Relaxed structures: KAgCO3

The amount of Ge in KAgCO3 was varied, by putting it in place of one C atom in cells of 48 and 24 atoms. In each cell the atoms and the lattice relaxed.

Ge substituting for C in KAgCO3 (Pcca), 12.5% Ge, relaxed in r2SCAN (VASP):
48
Lattice="5.8841 0.0013 -6.0829 5.535 -0.0317 5.7512 -5.6817 -10.4273 0.1947" pbc="T T T"
O 0.952 -8.325 -5.225
K 3.001 -6.672 -4.553
O 3.003 -3.943 -4.524
C 3.016 -2.653 -4.514
Ag 4.439 -0.027 -3.895
O 3.86 -2.053 -3.737
O -0.701 -8.408 -3.648
O 2.092 -8.437 -2.406
O 6.628 -2.036 -2.426
Ag 7.18 -0.013 -2.4
O 2.956 -6.501 -1.753
C 2.921 -7.774 -1.658
K 3.092 -3.93 -1.741
K 5.798 -6.702 -1.605
O 5.824 -3.92 -1.579
C 5.808 -2.636 -1.614
K 0.096 -6.746 -1.433
O 0.289 -4.242 -1.125
Ge 0.421 -2.556 -1.054
O 4.968 -2.002 -0.852
Ag -1.308 -10.397 -0.763
Ag 4.185 -10.353 -0.827
O 3.707 -8.349 -0.802
O -1.959 -8.384 -0.592
O 1.753 -2.027 0.412
O 7.712 -2.065 0.467
Ag 7.091 -0.069 0.572
O 0.765 -8.498 0.725
Ag -4.405 -10.354 0.89
O 2.654 -3.969 1.113
C 2.637 -2.712 1.174
C 5.641 -7.775 1.329
O 5.605 -6.496 1.346
K 2.787 -6.709 1.36
K 5.68 -3.747 1.359
C -0.045 -7.896 1.549
O -0.032 -6.618 1.591
K -0.132 -4.007 1.694
O 3.416 -2.058 1.952
Ag 4.13 -0.073 1.993
O -0.865 -8.531 2.333
O 6.722 -1.901 3.313
Ag 1.56 -10.355 3.629
O 1.959 -8.329 3.56
C 2.783 -7.745 4.377
O 2.799 -6.466 4.417
K 2.803 -3.758 4.422
O 4.549 -1.856 5.371

Ge substituting for C in KAgCO3 (Pcca), 12.5% Ge, relaxed in PBEsol (VASP):
48
Lattice="5.8252 -0.0028 -6.0775 5.4867 -0.0268 5.753 -5.6293 -10.4147 0.1831" pbc="T T T"
O 0.96 -8.321 -5.211
K 2.971 -6.661 -4.554
O 2.978 -3.919 -4.526
C 2.993 -2.626 -4.518
Ag 4.393 -0.009 -3.895
O 3.868 -2.028 -3.771
O -0.732 -8.392 -3.662
O 2.029 -8.436 -2.385
O 6.605 -2.029 -2.413
Ag 7.109 -0.016 -2.389
O 2.927 -6.501 -1.766
K 3.061 -3.937 -1.751
C 2.887 -7.777 -1.66
K 5.746 -6.709 -1.602
O 5.775 -3.916 -1.59
C 5.76 -2.627 -1.623
C -2.719 -7.738 -1.376
K 0.094 -6.725 -1.441
O 0.273 -4.24 -1.098
Ge 0.402 -2.548 -1.058
O 4.896 -2 -0.878
Ag -1.273 -10.394 -0.781
Ag 4.128 -10.343 -0.832
O 3.696 -8.349 -0.819
O -1.887 -8.394 -0.619
O 1.688 -1.996 0.461
O 7.609 -2.038 0.49
Ag 7.027 -0.051 0.584
O 0.79 -8.481 0.745
Ag -4.401 -10.338 0.889
O 2.629 -3.943 1.103
C 2.61 -2.682 1.175
C 5.585 -7.763 1.329
O 5.555 -6.48 1.343
K 5.627 -3.723 1.34
K 2.758 -6.694 1.369
C -0.047 -7.89 1.552
O -0.029 -6.608 1.611
K -0.117 -4.011 1.691
O 3.427 -2.037 1.928
Ag 4.067 -0.059 1.969
O -0.901 -8.524 2.305
O 6.733 -1.927 3.332
Ag 1.579 -10.375 3.63
O 1.921 -8.357 3.585
O 2.768 -6.482 4.416
K 2.773 -3.777 4.436
O 4.44 -1.857 5.299

Ge substituting for C in KAgCO3 (Pcca), 25% Ge, relaxed in r2SCAN (VASP):
24
Lattice="-5.7248 -0.0103 0.304 0.3196 -0.001 -5.8905 -0.018 -10.5799 -0.002" pbc="T T T"
O -4.644 -8.629 -4.931
Ag -4.03 -0.09 -4.862
O -3.279 -2.101 -4.849
K -5.387 -4.019 -4.373
C -5.449 -7.952 -4.165
K -2.598 -6.794 -4.194
O -5.415 -6.674 -4.213
C -2.497 -2.742 -4.077
O -2.469 -4.006 -4.039
Ag -1.155 -10.522 -3.584
O -0.567 -8.503 -3.648
O -1.642 -2.049 -3.282
O -4.632 -1.861 -2.267
O -3.618 -8.448 -2.069
Ag -4.111 -10.474 -1.998
Ge -0.324 -2.561 -1.873
O -0.17 -4.25 -1.715
K 0.008 -6.826 -1.519
C -2.849 -7.817 -1.238
O -2.903 -6.541 -1.189
K -3.064 -3.938 -1.139
Ag -1.571 -10.46 -0.565
O -2.008 -8.435 -0.469
O -1.054 -1.866 -0.462

Ge substituting for C in KAgCO3 (Pcca), 25% Ge, relaxed in PBEsol (VASP):
24
Lattice="-5.6697 -0.0198 0.2988 0.3113 -0.0048 -5.8874 -0.0358 -10.561 -0.0098" pbc="T T T"
O -4.574 -8.612 -4.923
O -3.31 -2.073 -4.838
Ag -3.971 -0.067 -4.845
K -5.359 -4.018 -4.371
C -5.408 -7.948 -4.175
K -2.589 -6.784 -4.209
O -5.385 -6.665 -4.226
C -2.494 -2.706 -4.088
O -2.468 -3.975 -4.047
O -0.598 -8.49 -3.667
Ag -1.129 -10.502 -3.601
O -1.606 -2.016 -3.33
O -4.546 -1.878 -2.222
Ag -4.094 -10.477 -1.994
O -3.64 -8.463 -2.048
Ge -0.323 -2.554 -1.866
O -0.178 -4.251 -1.731
K -0.007 -6.813 -1.526
C -2.833 -7.839 -1.245
O -2.88 -6.558 -1.195
K -3.04 -3.958 -1.147
Ag -1.582 -10.473 -0.576
O -1.961 -8.456 -0.504
O -1.121 -1.895 -0.472
